Relaxed crystal structures

BeTiO3 (R-3c), relaxed in r2SCAN:
{"group": "R-3c", "cell": {"a": 4.75, "c": 13.87}, "sites": [["Be", "6a", 0, 0, 0.25], ["Ti", "6b", 0, 0, 0], ["O", "18e", 0.3288, 0, 0.25]]}

AlTiO3 (R32), no spin, relaxed in r2SCAN:
{"group": "R32", "cell": {"a": 5.002, "c": 13.078}, "sites": [["Ti", "6c", 0, 0, 0.094], ["Al", "6c", 0, 0, 0.3994], ["O", "9d", 0.3346, 0, 0], ["O", "9e", 0.7093, 0, 0.5]]}
